Relaxed structures: Pnma MoGe2(001) on Fm-3m Cu(110)

2 cells of MoGe2(001) on 5 of Cu(110), with [010] along [001]; the film is strained by +3.4% and −0.4% in the plane and −0.5% along its normal. The learned potential PET-MAD placed the film on the substrate, for up to three pairs of terminations. DFT then relaxed up to 6 Å on each side of the interface, with the rest of the substrate held and the rest of the film rigid, and the same atoms of each slab alone.

The interface (50 Cu, 24 Ge and 12 Mo atoms), relaxed in r2SCAN+rVV10:
86
Lattice="0 3.5694 0 -12.6197 0 0 0 0 38.4" pbc="T T F"
Cu -11.354 1.783 6.855
Cu -8.83 1.783 6.855
Cu -6.306 1.783 6.855
Cu -3.782 1.783 6.855
Cu -1.258 1.783 6.855
Cu -12.616 3.568 7.99
Cu -10.092 3.568 7.99
Cu -7.568 3.568 7.99
Cu -5.044 3.568 7.99
Cu -2.52 3.568 7.99
Cu -11.353 1.785 9.288
Cu -8.829 1.785 9.288
Cu -6.305 1.785 9.288
Cu -3.781 1.785 9.288
Cu -1.257 1.785 9.288
Cu -12.618 0 10.523
Cu -10.094 0 10.523
Cu -7.57 0 10.523
Cu -5.046 0 10.523
Cu -2.523 0 10.523
Cu -11.358 1.785 11.761
Cu -8.834 1.785 11.761
Cu -6.31 1.785 11.761
Cu -3.786 1.785 11.761
Cu -1.262 1.785 11.761
Cu -12.61 0 13.01
Cu -10.074 0 13.026
Cu -5.057 0 12.992
Cu -2.517 0 13.026
Cu -7.569 0 13.066
Cu -3.778 1.785 14.247
Cu -11.333 1.785 14.259
Cu -8.797 1.785 14.341
Cu -6.325 1.785 14.311
Cu -1.244 1.785 14.269
Cu -5.053 0 15.425
Cu -12.597 0 15.494
Cu -10.052 0 15.5
Cu -2.498 0 15.528
Cu -7.544 3.569 15.69
Cu -3.686 1.784 16.73
Cu -11.343 1.784 16.77
Cu -1.266 1.784 16.805
Cu -6.302 1.784 16.935
Cu -8.77 1.784 16.963
Cu -4.85 3.569 17.736
Cu -0.073 0 17.913
Cu -10.124 3.569 17.897
Cu -2.438 3.569 18.134
Cu -7.691 3.569 18.485
Mo -3.756 1.784 19.649
Mo -9.668 1.783 19.803
Ge -5.612 3.568 19.819
Ge -11.492 3.568 19.857
Mo -0.404 1.783 20.977
Mo -6.852 1.783 21.108
Ge -2.438 3.568 21.1
Ge -8.754 3.568 21.48
Ge -10.614 1.783 22.216
Ge -4.254 1.783 22.163
Ge -12.381 3.568 22.814
Ge -6.004 3.568 22.852
Ge -1.619 1.784 23.59
Ge -7.907 1.784 23.665
Mo -9.91 3.567 23.989
Mo -3.582 3.567 23.968
Mo -6.745 0.001 25.292
Mo -0.435 0.001 25.292
Ge -11.069 1.778 25.642
Ge -4.759 1.778 25.642
Ge -9.187 0 26.45
Ge -2.877 0 26.45
Ge -7.463 1.785 27.058
Ge -1.154 1.785 27.058
Ge -11.899 0.004 27.894
Ge -5.589 0.004 27.894
Mo -9.9 1.784 28.281
Mo -3.59 1.784 28.281
Mo -6.697 1.788 29.482
Mo -0.388 1.788 29.482
Ge -8.545 3.569 29.709
Ge -2.235 3.569 29.709
Ge -10.714 1.8 30.804
Ge -4.404 1.8 30.804
Ge -12.327 0.013 31.516
Ge -6.017 0.013 31.516

The strained slab of Pnma MoGe2(001) alone (24 Ge and 12 Mo atoms), relaxed in r2SCAN+rVV10:
36
Lattice="0 3.5694 0 -12.6197 0 0 0 0 25.6" pbc="T T F"
Ge -11.751 3.567 6.869
Ge -5.441 3.567 6.869
Mo -10.011 1.782 7.127
Mo -3.701 1.782 7.127
Mo -6.687 1.782 8.318
Mo -0.378 1.782 8.318
Ge -8.669 3.567 8.511
Ge -2.359 3.567 8.511
Ge -10.552 1.782 9.511
Ge -4.242 1.782 9.511
Ge -12.305 3.567 10.118
Ge -5.995 3.567 10.118
Ge -7.883 1.783 10.87
Ge -1.573 1.783 10.87
Mo -9.86 3.566 11.278
Mo -3.55 3.566 11.278
Mo -6.715 0.001 12.576
Mo -0.405 0.001 12.576
Ge -11.039 1.778 12.927
Ge -4.729 1.778 12.927
Ge -9.157 3.569 13.735
Ge -2.847 3.569 13.735
Ge -7.434 1.785 14.343
Ge -1.124 1.785 14.343
Ge -11.869 0.003 15.179
Ge -5.559 0.003 15.179
Mo -9.87 1.784 15.566
Mo -3.561 1.784 15.566
Mo -6.668 1.788 16.766
Mo -0.358 1.788 16.766
Ge -8.515 3.568 16.994
Ge -2.206 3.568 16.994
Ge -10.684 1.8 18.089
Ge -4.375 1.8 18.089
Ge -12.297 0.013 18.801
Ge -5.987 0.013 18.801

The interface (50 Cu, 24 Ge and 12 Mo atoms), relaxed in r2SCAN+rVV10:
86
Lattice="0 3.5694 0 -12.6197 0 0 0 0 38.4" pbc="T T F"
Cu -11.354 1.783 7.028
Cu -8.83 1.783 7.028
Cu -6.306 1.783 7.028
Cu -3.782 1.783 7.028
Cu -1.258 1.783 7.028
Cu -12.616 3.568 8.163
Cu -10.092 3.568 8.163
Cu -7.568 3.568 8.163
Cu -5.044 3.568 8.163
Cu -2.52 3.568 8.163
Cu -11.353 1.785 9.46
Cu -8.829 1.785 9.46
Cu -6.305 1.785 9.46
Cu -3.781 1.785 9.46
Cu -1.257 1.785 9.46
Cu -12.618 0 10.695
Cu -10.094 0 10.695
Cu -7.57 0 10.695
Cu -5.046 0 10.695
Cu -2.523 0 10.695
Cu -11.358 1.785 11.934
Cu -8.834 1.785 11.934
Cu -6.31 1.785 11.934
Cu -3.786 1.785 11.934
Cu -1.262 1.785 11.934
Cu -10.102 0 13.202
Cu -7.577 0 13.187
Cu -5.051 0 13.2
Cu -2.518 0 13.184
Cu -0.008 0 13.211
Cu -8.847 1.785 14.44
Cu -6.313 1.785 14.434
Cu -3.79 1.785 14.443
Cu -11.374 1.785 14.475
Cu -1.256 1.785 14.459
Cu -10.114 0 15.714
Cu -7.577 0 15.674
Cu -5.058 0 15.716
Cu -2.531 0 15.666
Cu -0.006 0 15.774
Cu -8.855 1.785 16.93
Cu -6.315 1.785 16.934
Cu -11.376 1.785 17.025
Cu -3.813 1.785 16.954
Cu -1.238 1.785 16.984
Cu -7.551 0 18.103
Cu -2.535 0 18.072
Cu -10.013 0 18.242
Cu -5.145 0 18.268
Cu -0.054 0 18.439
Ge -11.113 1.785 19.451
Ge -4.077 1.785 19.476
Ge -8.486 0.001 20.21
Ge -2.022 0.001 20.295
Ge -6.578 1.786 21.105
Ge -0.233 1.786 21.338
Mo -10.891 0.001 21.375
Mo -4.545 0.001 21.353
Mo -7.772 0.001 22.69
Mo -1.475 0.001 22.761
Ge -9.728 1.786 23.06
Ge -3.465 1.786 23.074
Ge -5.329 0.002 23.841
Ge -11.612 0.002 23.87
Ge -7.022 1.785 24.488
Ge -0.702 1.785 24.522
Ge -8.915 3.565 25.294
Ge -2.605 3.565 25.294
Mo -10.901 1.789 25.646
Mo -4.591 1.789 25.646
Mo -7.734 1.783 26.917
Mo -1.424 1.783 26.917
Ge -12.036 0 27.386
Ge -5.726 0 27.386
Ge -10.106 1.785 28.13
Ge -3.796 1.785 28.13
Ge -8.316 3.567 28.767
Ge -2.006 3.567 28.767
Mo -10.825 0.001 29.95
Mo -4.515 0.001 29.95
Ge -6.433 1.785 30.16
Ge -0.124 1.785 30.16
Mo -7.924 3.569 31.19
Mo -1.614 3.569 31.19
Ge -9.656 1.783 31.426
Ge -3.346 1.783 31.426

The strained slab of Pnma MoGe2(001) alone (24 Ge and 12 Mo atoms), relaxed in r2SCAN+rVV10:
36
Lattice="0 3.5694 0 -12.6197 0 0 0 0 25.6" pbc="T T F"
Ge -10.523 1.784 6.757
Ge -4.212 1.784 6.757
Ge -8.789 3.568 7.484
Ge -2.479 3.569 7.484
Ge -6.378 1.785 8.679
Ge -0.068 1.785 8.68
Mo -10.907 0 8.883
Mo -4.597 0 8.883
Mo -7.801 3.569 9.979
Mo -1.492 3.569 9.979
Ge -9.769 1.785 10.478
Ge -3.459 1.785 10.478
Ge -11.668 0.001 11.279
Ge -5.358 0.001 11.279
Ge -7.076 1.784 11.838
Ge -0.766 1.784 11.838
Ge -8.946 3.565 12.671
Ge -2.636 3.565 12.671
Mo -10.932 1.788 13.023
Mo -4.622 1.788 13.023
Mo -7.765 1.782 14.294
Mo -1.455 1.782 14.294
Ge -12.066 3.569 14.763
Ge -5.756 3.569 14.763
Ge -10.137 1.784 15.507
Ge -3.827 1.784 15.507
Ge -8.347 3.567 16.143
Ge -2.037 3.567 16.143
Mo -10.856 0 17.326
Mo -4.546 0 17.326
Ge -6.464 1.785 17.537
Ge -0.154 1.785 17.537
Mo -7.955 3.568 18.567
Mo -1.645 3.568 18.567
Ge -9.687 1.782 18.802
Ge -3.377 1.782 18.802
